Relaxed structures from a DFT study of an adlayer of atomic F on Si-terminated C49-TiSi2(021) (axes a < c < b)

They can include metastable forms and reference structures, such as a clean host or a free molecule. Learned potentials proposed many of the starting structures, and made any amorphous part.

A slab (FSi60Ti30), relaxed in rev-vdW-DF2 with the first 50 atoms held:
91
Lattice="11.7086 0 0 -1.6479 11.592 0 0 0 25" pbc="T T F"
Si 1.822 2.099 6
Si 10.859 4.418 6
Si 8.188 6.736 6
Si 5.517 9.055 6
Si 2.845 11.373 6
Si 8.806 2.053 6.371
Si 6.135 4.371 6.371
Si 3.464 6.689 6.371
Si 0.793 9.008 6.371
Si 9.83 11.326 6.371
Ti 7.108 0.096 7.026
Ti 4.437 2.414 7.026
Ti 1.766 4.732 7.026
Ti -0.906 7.051 7.026
Ti 8.132 9.369 7.026
Ti 11.299 2.226 7.299
Ti 8.627 4.544 7.299
Ti 5.956 6.863 7.299
Ti 3.285 9.181 7.299
Ti 0.614 11.499 7.299
Si 9.6 0.269 7.954
Si 6.929 2.587 7.954
Si 4.258 4.906 7.954
Si 1.586 7.224 7.954
Si -1.085 9.543 7.954
Si 4.876 0.222 8.325
Si 2.205 2.541 8.325
Si -0.466 4.859 8.325
Si 8.571 7.177 8.325
Si 5.9 9.496 8.325
Si 0.732 0.844 9.162
Si 9.77 3.162 9.162
Si 7.098 5.481 9.162
Si 4.427 7.799 9.162
Si 1.756 10.117 9.162
Si 7.717 0.797 9.533
Si 5.045 3.115 9.533
Si 2.374 5.434 9.533
Si -0.297 7.752 9.533
Si 8.74 10.07 9.533
Ti 3.347 1.158 10.188
Ti 0.676 3.477 10.188
Ti 9.713 5.795 10.188
Ti 7.042 8.114 10.188
Ti 4.371 10.432 10.188
Ti 10.209 0.97 10.46
Ti 7.538 3.289 10.46
Ti 4.866 5.607 10.46
Ti 2.195 7.926 10.46
Ti -0.476 10.244 10.46
Si 5.856 1.331 11.123
Si 3.179 3.663 11.123
Si 0.494 5.985 11.123
Si 9.534 8.289 11.136
Si 6.864 10.605 11.136
Si 1.109 1.277 11.492
Si 10.171 3.637 11.508
Si 7.508 5.957 11.513
Si 4.842 8.271 11.513
Si 2.169 10.582 11.508
Si 8.701 1.94 12.323
Si 6.034 4.261 12.328
Si 3.369 6.574 12.328
Si 0.696 8.887 12.323
Si 9.713 11.192 12.329
Si 3.962 1.808 12.772
Si 1.233 4.176 12.772
Si 10.281 6.454 12.812
Si 7.612 8.771 12.812
Si 4.943 11.087 12.812
Ti 11.223 2.175 13.336
Ti 8.568 4.484 13.328
Ti 5.898 6.796 13.341
Ti 3.234 9.113 13.328
Ti 0.573 11.418 13.336
Ti 6.456 2.038 13.611
Ti 3.778 4.353 13.64
Ti 1.109 6.679 13.611
Ti 10.151 8.991 13.615
Ti 7.473 11.315 13.615
Si 2 2.304 14.15
Si 4.791 0.115 14.37
Si -0.56 4.759 14.37
Si 8.481 7.073 14.371
Si 5.809 9.392 14.371
Si 8.878 2.145 14.643
Si 6.225 4.453 14.642
Si 3.532 6.789 14.642
Si 0.874 9.091 14.643
Si 9.897 11.403 14.65
F 2.801 3.227 15.355

A slab (F3Si60Ti30), relaxed in rev-vdW-DF2 with the first 50 atoms held:
93
Lattice="11.7086 0 0 -1.6479 11.592 0 0 0 25" pbc="T T F"
Si 1.822 2.099 6
Si 10.859 4.418 6
Si 8.188 6.736 6
Si 5.517 9.055 6
Si 2.845 11.373 6
Si 8.806 2.053 6.371
Si 6.135 4.371 6.371
Si 3.464 6.689 6.371
Si 0.793 9.008 6.371
Si 9.83 11.326 6.371
Ti 7.108 0.096 7.026
Ti 4.437 2.414 7.026
Ti 1.766 4.732 7.026
Ti -0.906 7.051 7.026
Ti 8.132 9.369 7.026
Ti 11.299 2.226 7.299
Ti 8.627 4.544 7.299
Ti 5.956 6.863 7.299
Ti 3.285 9.181 7.299
Ti 0.614 11.499 7.299
Si 9.6 0.269 7.954
Si 6.929 2.587 7.954
Si 4.258 4.906 7.954
Si 1.586 7.224 7.954
Si -1.085 9.543 7.954
Si 4.876 0.222 8.325
Si 2.205 2.541 8.325
Si -0.466 4.859 8.325
Si 8.571 7.177 8.325
Si 5.9 9.496 8.325
Si 0.732 0.844 9.162
Si 9.77 3.162 9.162
Si 7.098 5.481 9.162
Si 4.427 7.799 9.162
Si 1.756 10.117 9.162
Si 7.717 0.797 9.533
Si 5.045 3.115 9.533
Si 2.374 5.434 9.533
Si -0.297 7.752 9.533
Si 8.74 10.07 9.533
Ti 3.347 1.158 10.188
Ti 0.676 3.477 10.188
Ti 9.713 5.795 10.188
Ti 7.042 8.114 10.188
Ti 4.371 10.432 10.188
Ti 10.209 0.97 10.46
Ti 7.538 3.289 10.46
Ti 4.866 5.607 10.46
Ti 2.195 7.926 10.46
Ti -0.476 10.244 10.46
Si 5.848 1.324 11.125
Si 3.187 3.654 11.115
Si 0.511 5.985 11.104
Si 9.535 8.306 11.115
Si 6.853 10.613 11.125
Si 1.107 1.255 11.484
Si 10.133 3.58 11.482
Si 7.453 5.91 11.484
Si 4.819 8.264 11.502
Si 2.161 10.571 11.502
Si 8.67 1.895 12.32
Si 5.991 4.226 12.327
Si 3.342 6.561 12.324
Si 0.682 8.868 12.324
Si 9.707 11.163 12.327
Si 1.263 4.149 12.739
Si 10.296 6.471 12.738
Si 3.95 1.788 12.771
Si 7.581 8.799 12.771
Si 4.926 11.072 12.809
Ti 11.229 2.132 13.318
Ti 8.544 4.462 13.318
Ti 5.856 6.8 13.33
Ti 3.215 9.1 13.321
Ti 0.566 11.392 13.33
Ti 6.441 2.022 13.615
Ti 3.756 4.339 13.639
Ti 1.091 6.653 13.632
Ti 10.134 8.966 13.639
Ti 7.462 11.299 13.615
Si 1.988 2.27 14.156
Si 11.01 4.591 14.162
Si 8.334 6.924 14.156
Si 4.775 0.096 14.377
Si 5.789 9.378 14.377
Si 8.867 2.122 14.649
Si 6.202 4.437 14.649
Si 3.531 6.78 14.641
Si 0.873 9.088 14.641
Si 9.886 11.402 14.649
F 2.772 3.198 15.364
F 0.097 5.51 15.369
F 9.143 7.831 15.365

A slab (F3Si60Ti30), relaxed in rev-vdW-DF2 with the first 50 atoms held:
93
Lattice="11.7086 0 0 -1.6479 11.592 0 0 0 25" pbc="T T F"
Si 1.822 2.099 6
Si 10.859 4.418 6
Si 8.188 6.736 6
Si 5.517 9.055 6
Si 2.845 11.373 6
Si 8.806 2.053 6.371
Si 6.135 4.371 6.371
Si 3.464 6.689 6.371
Si 0.793 9.008 6.371
Si 9.83 11.326 6.371
Ti 7.108 0.096 7.026
Ti 4.437 2.414 7.026
Ti 1.766 4.732 7.026
Ti -0.906 7.051 7.026
Ti 8.132 9.369 7.026
Ti 11.299 2.226 7.299
Ti 8.627 4.544 7.299
Ti 5.956 6.863 7.299
Ti 3.285 9.181 7.299
Ti 0.614 11.499 7.299
Si 9.6 0.269 7.954
Si 6.929 2.587 7.954
Si 4.258 4.906 7.954
Si 1.586 7.224 7.954
Si -1.085 9.543 7.954
Si 4.876 0.222 8.325
Si 2.205 2.541 8.325
Si -0.466 4.859 8.325
Si 8.571 7.177 8.325
Si 5.9 9.496 8.325
Si 0.732 0.844 9.162
Si 9.77 3.162 9.162
Si 7.098 5.481 9.162
Si 4.427 7.799 9.162
Si 1.756 10.117 9.162
Si 7.717 0.797 9.533
Si 5.045 3.115 9.533
Si 2.374 5.434 9.533
Si -0.297 7.752 9.533
Si 8.74 10.07 9.533
Ti 3.347 1.158 10.188
Ti 0.676 3.477 10.188
Ti 9.713 5.795 10.188
Ti 7.042 8.114 10.188
Ti 4.371 10.432 10.188
Ti 10.209 0.97 10.46
Ti 7.538 3.289 10.46
Ti 4.866 5.607 10.46
Ti 2.195 7.926 10.46
Ti -0.476 10.244 10.46
Si 5.845 1.338 11.112
Si 3.186 3.654 11.114
Si 0.498 5.987 11.114
Si 9.54 8.293 11.112
Si 6.867 10.61 11.125
Si 1.102 1.261 11.485
Si 10.131 3.587 11.486
Si 7.489 5.937 11.497
Si 4.795 8.223 11.488
Si 2.154 10.57 11.497
Si 8.67 1.899 12.324
Si 6.01 4.236 12.321
Si 3.334 6.539 12.33
Si 0.679 8.867 12.322
Si 9.698 11.171 12.326
Si 1.263 4.153 12.739
Si 3.943 1.791 12.768
Si 10.253 6.474 12.77
Si 7.639 8.748 12.771
Si 4.913 11.111 12.773
Ti 11.218 2.134 13.332
Ti 8.534 4.479 13.316
Ti 5.896 6.764 13.33
Ti 3.196 9.107 13.329
Ti 0.563 11.398 13.317
Ti 6.436 2.029 13.609
Ti 3.763 4.331 13.638
Ti 1.088 6.654 13.639
Ti 10.138 8.975 13.609
Ti 7.456 11.288 13.648
Si 1.983 2.271 14.158
Si 11.007 4.6 14.156
Si 5.676 9.238 14.152
Si 4.768 0.104 14.376
Si 8.466 7.056 14.377
Si 8.851 2.137 14.647
Si 6.213 4.442 14.643
Si 3.529 6.764 14.647
Si 0.853 9.096 14.644
Si 9.908 11.382 14.648
F 2.775 3.198 15.364
F 0.102 5.52 15.361
F 6.476 10.161 15.359

A slab (F5Si60Ti30), relaxed in rev-vdW-DF2 with the first 50 atoms held:
95
Lattice="11.7086 0 0 -1.6479 11.592 0 0 0 25" pbc="T T F"
Si 1.822 2.099 6
Si 10.859 4.418 6
Si 8.188 6.736 6
Si 5.517 9.055 6
Si 2.845 11.373 6
Si 8.806 2.053 6.371
Si 6.135 4.371 6.371
Si 3.464 6.689 6.371
Si 0.793 9.008 6.371
Si 9.83 11.326 6.371
Ti 7.108 0.096 7.026
Ti 4.437 2.414 7.026
Ti 1.766 4.732 7.026
Ti -0.906 7.051 7.026
Ti 8.132 9.369 7.026
Ti 11.299 2.226 7.299
Ti 8.627 4.544 7.299
Ti 5.956 6.863 7.299
Ti 3.285 9.181 7.299
Ti 0.614 11.499 7.299
Si 9.6 0.269 7.954
Si 6.929 2.587 7.954
Si 4.258 4.906 7.954
Si 1.586 7.224 7.954
Si -1.085 9.543 7.954
Si 4.876 0.222 8.325
Si 2.205 2.541 8.325
Si -0.466 4.859 8.325
Si 8.571 7.177 8.325
Si 5.9 9.496 8.325
Si 0.732 0.844 9.162
Si 9.77 3.162 9.162
Si 7.098 5.481 9.162
Si 4.427 7.799 9.162
Si 1.756 10.117 9.162
Si 7.717 0.797 9.533
Si 5.045 3.115 9.533
Si 2.374 5.434 9.533
Si -0.297 7.752 9.533
Si 8.74 10.07 9.533
Ti 3.347 1.158 10.188
Ti 0.676 3.477 10.188
Ti 9.713 5.795 10.188
Ti 7.042 8.114 10.188
Ti 4.371 10.432 10.188
Ti 10.209 0.97 10.46
Ti 7.538 3.289 10.46
Ti 4.866 5.607 10.46
Ti 2.195 7.926 10.46
Ti -0.476 10.244 10.46
Si 5.851 1.344 11.107
Si 3.164 3.663 11.118
Si 0.497 5.971 11.117
Si 9.55 8.292 11.115
Si 6.879 10.621 11.104
Si 1.09 1.271 11.488
Si 10.161 3.611 11.497
Si 7.468 5.888 11.485
Si 4.787 8.21 11.483
Si 2.111 10.533 11.48
Si 8.679 1.901 12.32
Si 5.999 4.2 12.328
Si 3.322 6.516 12.325
Si 0.639 8.844 12.319
Si 9.7 11.19 12.345
Si 3.915 1.825 12.741
Si 7.623 8.778 12.739
Si 4.953 11.093 12.745
Si 1.209 4.142 12.775
Si 10.3 6.423 12.784
Ti 11.195 2.15 13.31
Ti 8.567 4.424 13.325
Ti 5.876 6.753 13.321
Ti 3.193 9.082 13.314
Ti 0.521 11.403 13.308
Ti 6.434 2.001 13.64
Ti 1.087 6.657 13.619
Ti 10.101 8.997 13.629
Ti 7.476 11.271 13.627
Ti 3.754 4.32 13.653
Si 1.945 2.252 14.175
Si 8.348 6.902 14.159
Si 5.66 9.216 14.162
Si 2.987 11.538 14.155
Si -0.587 4.726 14.375
Si 8.89 2.099 14.642
Si 6.201 4.434 14.648
Si 3.511 6.761 14.65
Si 0.825 9.078 14.646
Si 9.841 11.354 14.794
F 5.427 0.859 15.368
F 2.771 3.19 15.355
F 9.098 7.812 15.386
F 6.442 10.11 15.383
F 0.079 0.135 16.358

A slab (F5Si60Ti30), relaxed in rev-vdW-DF2 with the first 50 atoms held:
95
Lattice="11.7086 0 0 -1.6479 11.592 0 0 0 25" pbc="T T F"
Si 1.822 2.099 6
Si 10.859 4.418 6
Si 8.188 6.736 6
Si 5.517 9.055 6
Si 2.845 11.373 6
Si 8.806 2.053 6.371
Si 6.135 4.371 6.371
Si 3.464 6.689 6.371
Si 0.793 9.008 6.371
Si 9.83 11.326 6.371
Ti 7.108 0.096 7.026
Ti 4.437 2.414 7.026
Ti 1.766 4.732 7.026
Ti -0.906 7.051 7.026
Ti 8.132 9.369 7.026
Ti 11.299 2.226 7.299
Ti 8.627 4.544 7.299
Ti 5.956 6.863 7.299
Ti 3.285 9.181 7.299
Ti 0.614 11.499 7.299
Si 9.6 0.269 7.954
Si 6.929 2.587 7.954
Si 4.258 4.906 7.954
Si 1.586 7.224 7.954
Si -1.085 9.543 7.954
Si 4.876 0.222 8.325
Si 2.205 2.541 8.325
Si -0.466 4.859 8.325
Si 8.571 7.177 8.325
Si 5.9 9.496 8.325
Si 0.732 0.844 9.162
Si 9.77 3.162 9.162
Si 7.098 5.481 9.162
Si 4.427 7.799 9.162
Si 1.756 10.117 9.162
Si 7.717 0.797 9.533
Si 5.045 3.115 9.533
Si 2.374 5.434 9.533
Si -0.297 7.752 9.533
Si 8.74 10.07 9.533
Ti 3.347 1.158 10.188
Ti 0.676 3.477 10.188
Ti 9.713 5.795 10.188
Ti 7.042 8.114 10.188
Ti 4.371 10.432 10.188
Ti 10.209 0.97 10.46
Ti 7.538 3.289 10.46
Ti 4.866 5.607 10.46
Ti 2.195 7.926 10.46
Ti -0.476 10.244 10.46
Si 5.847 1.34 11.106
Si 3.176 3.659 11.106
Si 0.505 5.978 11.106
Si 9.541 8.296 11.106
Si 6.87 10.614 11.106
Si 1.087 1.253 11.478
Si 10.125 3.571 11.478
Si 7.454 5.889 11.478
Si 4.782 8.208 11.478
Si 2.11 10.527 11.478
Si 8.654 1.876 12.321
Si 5.982 4.194 12.321
Si 3.312 6.514 12.322
Si 0.64 8.832 12.321
Si 9.677 11.15 12.321
Si 3.918 1.816 12.738
Si 1.247 4.135 12.738
Si 10.284 6.453 12.738
Si 7.612 8.771 12.739
Si 4.941 11.089 12.739
Ti 11.207 2.12 13.312
Ti 8.536 4.437 13.313
Ti 5.865 6.757 13.312
Ti 3.193 9.076 13.312
Ti 0.52 11.394 13.313
Ti 6.419 2 13.64
Ti 3.749 4.319 13.64
Ti 1.078 6.638 13.64
Ti 10.114 8.955 13.639
Ti 7.443 11.274 13.64
Si 1.955 2.253 14.162
Si 10.993 4.572 14.162
Si 8.321 6.888 14.163
Si 5.648 9.206 14.164
Si 2.977 11.526 14.164
Si 8.863 2.117 14.645
Si 6.194 4.436 14.644
Si 3.524 6.758 14.645
Si 0.849 9.075 14.644
Si 9.886 11.391 14.645
F 5.423 0.856 15.37
F 2.754 3.173 15.369
F 0.083 5.491 15.369
F 9.121 7.808 15.369
F 6.445 10.124 15.372

A slab (F10Si60Ti30), relaxed in rev-vdW-DF2 with the first 50 atoms held:
100
Lattice="11.7086 0 0 -1.6479 11.592 0 0 0 25" pbc="T T F"
Si 1.822 2.099 6
Si 10.859 4.418 6
Si 8.188 6.736 6
Si 5.517 9.055 6
Si 2.845 11.373 6
Si 8.806 2.053 6.371
Si 6.135 4.371 6.371
Si 3.464 6.689 6.371
Si 0.793 9.008 6.371
Si 9.83 11.326 6.371
Ti 7.108 0.096 7.026
Ti 4.437 2.414 7.026
Ti 1.766 4.732 7.026
Ti -0.906 7.051 7.026
Ti 8.132 9.369 7.026
Ti 11.299 2.226 7.299
Ti 8.627 4.544 7.299
Ti 5.956 6.863 7.299
Ti 3.285 9.181 7.299
Ti 0.614 11.499 7.299
Si 9.6 0.269 7.954
Si 6.929 2.587 7.954
Si 4.258 4.906 7.954
Si 1.586 7.224 7.954
Si -1.085 9.543 7.954
Si 4.876 0.222 8.325
Si 2.205 2.541 8.325
Si -0.466 4.859 8.325
Si 8.571 7.177 8.325
Si 5.9 9.496 8.325
Si 0.732 0.844 9.162
Si 9.77 3.162 9.162
Si 7.098 5.481 9.162
Si 4.427 7.799 9.162
Si 1.756 10.117 9.162
Si 7.717 0.797 9.533
Si 5.045 3.115 9.533
Si 2.374 5.434 9.533
Si -0.297 7.752 9.533
Si 8.74 10.07 9.533
Ti 3.347 1.158 10.188
Ti 0.676 3.477 10.188
Ti 9.713 5.795 10.188
Ti 7.042 8.114 10.188
Ti 4.371 10.432 10.188
Ti 10.209 0.97 10.46
Ti 7.538 3.289 10.46
Ti 4.866 5.607 10.46
Ti 2.195 7.926 10.46
Ti -0.476 10.244 10.46
Si 5.853 1.347 11.105
Si 3.169 3.668 11.111
Si 0.483 5.994 11.126
Si 6.882 10.607 11.12
Si 9.559 8.288 11.153
Si 1.091 1.275 11.463
Si 10.131 3.584 11.472
Si 7.462 5.899 11.478
Si 4.809 8.22 11.472
Si 2.101 10.517 11.485
Si 8.674 1.897 12.329
Si 6.002 4.217 12.33
Si 3.339 6.515 12.286
Si 9.675 11.164 12.295
Si 0.714 8.924 12.558
Si 3.946 1.831 12.73
Si 4.953 11.119 12.739
Si 1.212 4.141 12.806
Si 7.644 8.731 12.841
Si 10.29 6.455 12.909
Ti 8.508 4.399 13.239
Ti 11.19 2.109 13.252
Ti 5.846 6.741 13.273
Ti 3.271 9.091 13.293
Ti 0.52 11.48 13.28
Ti 6.45 2.035 13.629
Ti 3.798 4.329 13.623
Ti 1.164 6.631 13.584
Ti 7.457 11.325 13.629
Ti 10.119 9.03 13.658
Si 1.991 2.288 14.138
Si 5.681 9.26 14.151
Si 2.987 11.549 14.196
Si 10.922 4.49 14.253
Si 8.232 6.772 14.273
Si 3.516 6.75 14.611
Si 9.911 11.444 14.612
Si 8.835 2.132 14.78
Si 6.21 4.407 14.784
F 5.469 0.911 15.349
F 2.757 3.147 15.384
F 6.423 10.135 15.399
F -0.984 8.6 15.639
F -0.335 4.829 15.779
F 8.472 7.196 15.82
Si 0.578 7.897 15.772
F 1.405 9.254 16.11
F 9.15 2.412 16.351
F 6.436 4.741 16.359
F 0.45 7.192 17.202

A slab (F10Si60Ti30), relaxed in rev-vdW-DF2 with the first 50 atoms held:
100
Lattice="11.7086 0 0 -1.6479 11.592 0 0 0 25" pbc="T T F"
Si 1.822 2.099 6
Si 10.859 4.418 6
Si 8.188 6.736 6
Si 5.517 9.055 6
Si 2.845 11.373 6
Si 8.806 2.053 6.371
Si 6.135 4.371 6.371
Si 3.464 6.689 6.371
Si 0.793 9.008 6.371
Si 9.83 11.326 6.371
Ti 7.108 0.096 7.026
Ti 4.437 2.414 7.026
Ti 1.766 4.732 7.026
Ti -0.906 7.051 7.026
Ti 8.132 9.369 7.026
Ti 11.299 2.226 7.299
Ti 8.627 4.544 7.299
Ti 5.956 6.863 7.299
Ti 3.285 9.181 7.299
Ti 0.614 11.499 7.299
Si 9.6 0.269 7.954
Si 6.929 2.587 7.954
Si 4.258 4.906 7.954
Si 1.586 7.224 7.954
Si -1.085 9.543 7.954
Si 4.876 0.222 8.325
Si 2.205 2.541 8.325
Si -0.466 4.859 8.325
Si 8.571 7.177 8.325
Si 5.9 9.496 8.325
Si 0.732 0.844 9.162
Si 9.77 3.162 9.162
Si 7.098 5.481 9.162
Si 4.427 7.799 9.162
Si 1.756 10.117 9.162
Si 7.717 0.797 9.533
Si 5.045 3.115 9.533
Si 2.374 5.434 9.533
Si -0.297 7.752 9.533
Si 8.74 10.07 9.533
Ti 3.347 1.158 10.188
Ti 0.676 3.477 10.188
Ti 9.713 5.795 10.188
Ti 7.042 8.114 10.188
Ti 4.371 10.432 10.188
Ti 10.209 0.97 10.46
Ti 7.538 3.289 10.46
Ti 4.866 5.607 10.46
Ti 2.195 7.926 10.46
Ti -0.476 10.244 10.46
Si 5.846 1.341 11.11
Si 3.168 3.666 11.111
Si 0.496 6 11.143
Si 9.558 8.29 11.149
Si 6.878 10.608 11.121
Si 1.09 1.274 11.454
Si 10.125 3.587 11.464
Si 7.477 5.891 11.459
Si 4.809 8.224 11.471
Si 2.094 10.524 11.466
Si 8.651 1.885 12.317
Si 5.991 4.203 12.32
Si 3.374 6.531 12.308
Si 9.676 11.173 12.293
Si 0.698 8.913 12.531
Si 3.928 1.831 12.731
Si 4.937 11.107 12.742
Si 1.22 4.134 12.774
Si 7.637 8.75 12.822
Si 10.337 6.473 12.932
Ti 11.192 2.12 13.246
Ti 5.9 6.742 13.232
Ti 8.52 4.418 13.265
Ti 3.229 9.117 13.264
Ti 0.528 11.468 13.259
Ti 3.741 4.362 13.625
Ti 1.25 6.648 13.62
Ti 10.112 9.044 13.634
Ti 7.471 11.302 13.635
Ti 6.422 2.032 13.656
Si 1.958 2.256 14.137
Si 8.286 6.835 14.239
Si 5.644 9.222 14.154
Si 2.966 11.533 14.202
Si 10.983 4.526 14.254
Si 8.894 2.163 14.629
Si 6.194 4.519 14.634
Si 9.953 11.452 14.607
Si 3.86 7.166 14.86
F 2.791 5.704 15.09
F 5.471 0.929 15.333
F 2.708 3.05 15.413
F 6.398 10.089 15.398
F -1.031 8.568 15.601
F -0.405 4.735 15.833
F 8.429 7.168 15.821
Si 0.542 7.911 15.819
F 1.282 9.287 16.245
F 4.096 7.319 16.453
F 0.345 7.158 17.218

A slab (F13Si60Ti30), relaxed in rev-vdW-DF2 with the first 50 atoms held:
103
Lattice="11.7086 0 0 -1.6479 11.592 0 0 0 25" pbc="T T F"
Si 1.822 2.099 6
Si 10.859 4.418 6
Si 8.188 6.736 6
Si 5.517 9.055 6
Si 2.845 11.373 6
Si 8.806 2.053 6.371
Si 6.135 4.371 6.371
Si 3.464 6.689 6.371
Si 0.793 9.008 6.371
Si 9.83 11.326 6.371
Ti 7.108 0.096 7.026
Ti 4.437 2.414 7.026
Ti 1.766 4.732 7.026
Ti -0.906 7.051 7.026
Ti 8.132 9.369 7.026
Ti 11.299 2.226 7.299
Ti 8.627 4.544 7.299
Ti 5.956 6.863 7.299
Ti 3.285 9.181 7.299
Ti 0.614 11.499 7.299
Si 9.6 0.269 7.954
Si 6.929 2.587 7.954
Si 4.258 4.906 7.954
Si 1.586 7.224 7.954
Si -1.085 9.543 7.954
Si 4.876 0.222 8.325
Si 2.205 2.541 8.325
Si -0.466 4.859 8.325
Si 8.571 7.177 8.325
Si 5.9 9.496 8.325
Si 0.732 0.844 9.162
Si 9.77 3.162 9.162
Si 7.098 5.481 9.162
Si 4.427 7.799 9.162
Si 1.756 10.117 9.162
Si 7.717 0.797 9.533
Si 5.045 3.115 9.533
Si 2.374 5.434 9.533
Si -0.297 7.752 9.533
Si 8.74 10.07 9.533
Ti 3.347 1.158 10.188
Ti 0.676 3.477 10.188
Ti 9.713 5.795 10.188
Ti 7.042 8.114 10.188
Ti 4.371 10.432 10.188
Ti 10.209 0.97 10.46
Ti 7.538 3.289 10.46
Ti 4.866 5.607 10.46
Ti 2.195 7.926 10.46
Ti -0.476 10.244 10.46
Si 5.846 1.341 11.11
Si 3.177 3.668 11.124
Si 0.51 5.984 11.111
Si 9.538 8.302 11.118
Si 6.88 10.611 11.107
Si 1.084 1.261 11.472
Si 10.139 3.584 11.477
Si 7.463 5.882 11.47
Si 4.775 8.181 11.479
Si 2.096 10.524 11.477
Si 8.68 1.903 12.343
Si 5.976 4.183 12.303
Si 9.686 11.18 12.327
Si 0.615 8.86 12.367
Si 3.373 6.543 12.5
Si 1.265 4.139 12.743
Si 4.955 11.085 12.717
Si 3.906 1.798 12.758
Si 10.274 6.479 12.768
Si 7.616 8.758 12.783
Ti 3.2 9.108 13.242
Ti 11.205 2.135 13.279
Ti 8.543 4.426 13.284
Ti 5.903 6.734 13.317
Ti 0.518 11.388 13.302
Ti 6.467 1.974 13.642
Ti 1.055 6.645 13.6
Ti 10.079 9.056 13.615
Ti 7.468 11.287 13.622
Ti 3.784 4.281 13.687
Si 2.99 11.521 14.149
Si 1.926 2.21 14.168
Si 11.012 4.593 14.159
Si 8.315 6.867 14.202
Si 5.641 9.2 14.152
Si 6.276 4.388 14.607
Si 8.855 2.033 14.792
Si 9.844 11.454 14.784
F 1.894 8.357 14.983
Si 0.782 9.752 15.212
F 0.169 5.594 15.307
F 5.442 0.823 15.358
F 2.733 3.064 15.387
F -0.488 8.613 15.415
F 6.407 10.089 15.374
F 3.422 5.618 15.484
Si 4.837 6.571 15.676
F 8.771 7.457 15.66
F 9.143 2.456 16.337
F 0.028 0.126 16.374
F 4.161 7.849 16.404
F 1.151 10.027 16.74
F 5.533 5.847 16.943

A slab (F13Si60Ti30), relaxed in rev-vdW-DF2 with the first 50 atoms held:
103
Lattice="11.7086 0 0 -1.6479 11.592 0 0 0 25" pbc="T T F"
Si 1.822 2.099 6
Si 10.859 4.418 6
Si 8.188 6.736 6
Si 5.517 9.055 6
Si 2.845 11.373 6
Si 8.806 2.053 6.371
Si 6.135 4.371 6.371
Si 3.464 6.689 6.371
Si 0.793 9.008 6.371
Si 9.83 11.326 6.371
Ti 7.108 0.096 7.026
Ti 4.437 2.414 7.026
Ti 1.766 4.732 7.026
Ti -0.906 7.051 7.026
Ti 8.132 9.369 7.026
Ti 11.299 2.226 7.299
Ti 8.627 4.544 7.299
Ti 5.956 6.863 7.299
Ti 3.285 9.181 7.299
Ti 0.614 11.499 7.299
Si 9.6 0.269 7.954
Si 6.929 2.587 7.954
Si 4.258 4.906 7.954
Si 1.586 7.224 7.954
Si -1.085 9.543 7.954
Si 4.876 0.222 8.325
Si 2.205 2.541 8.325
Si -0.466 4.859 8.325
Si 8.571 7.177 8.325
Si 5.9 9.496 8.325
Si 0.732 0.844 9.162
Si 9.77 3.162 9.162
Si 7.098 5.481 9.162
Si 4.427 7.799 9.162
Si 1.756 10.117 9.162
Si 7.717 0.797 9.533
Si 5.045 3.115 9.533
Si 2.374 5.434 9.533
Si -0.297 7.752 9.533
Si 8.74 10.07 9.533
Ti 3.347 1.158 10.188
Ti 0.676 3.477 10.188
Ti 9.713 5.795 10.188
Ti 7.042 8.114 10.188
Ti 4.371 10.432 10.188
Ti 10.209 0.97 10.46
Ti 7.538 3.289 10.46
Ti 4.866 5.607 10.46
Ti 2.195 7.926 10.46
Ti -0.476 10.244 10.46
Si 5.849 1.346 11.107
Si 3.179 3.663 11.118
Si 0.509 5.98 11.112
Si 9.542 8.301 11.117
Si 6.879 10.617 11.108
Si 1.081 1.254 11.475
Si 10.135 3.583 11.481
Si 7.468 5.872 11.461
Si 4.771 8.192 11.476
Si 2.093 10.515 11.478
Si 8.677 1.901 12.344
Si 5.991 4.211 12.345
Si 9.691 11.165 12.34
Si 0.615 8.857 12.397
Si 3.36 6.527 12.465
Si 3.907 1.801 12.744
Si 1.255 4.123 12.741
Si 4.954 11.101 12.726
Si 10.271 6.469 12.75
Si 7.61 8.761 12.753
Ti 11.199 2.126 13.283
Ti 8.541 4.43 13.283
Ti 5.905 6.751 13.269
Ti 3.204 9.104 13.261
Ti 0.524 11.385 13.309
Ti 6.449 2.019 13.623
Ti 3.791 4.26 13.647
Ti 1.065 6.62 13.607
Ti 7.465 11.299 13.624
Ti 10.059 9.023 13.655
Si 5.644 9.222 14.141
Si 3.003 11.542 14.144
Si 1.93 2.217 14.166
Si 10.999 4.578 14.156
Si 8.29 6.853 14.18
Si 8.819 2.055 14.798
Si 6.242 4.375 14.814
Si 9.847 11.435 14.796
F 2.019 8.428 15.037
Si 0.834 9.784 15.233
F 0.156 5.587 15.301
Si 4.653 6.612 15.303
F 5.4 0.831 15.382
F 2.75 3.085 15.372
F 3.188 5.757 15.39
F -0.377 8.596 15.421
F 6.417 10.069 15.384
F 8.889 7.704 15.478
F 9.149 2.447 16.341
F 0.023 0.135 16.384
F 6.564 4.637 16.403
F 4.67 7.143 16.807
F 1.187 10.076 16.764
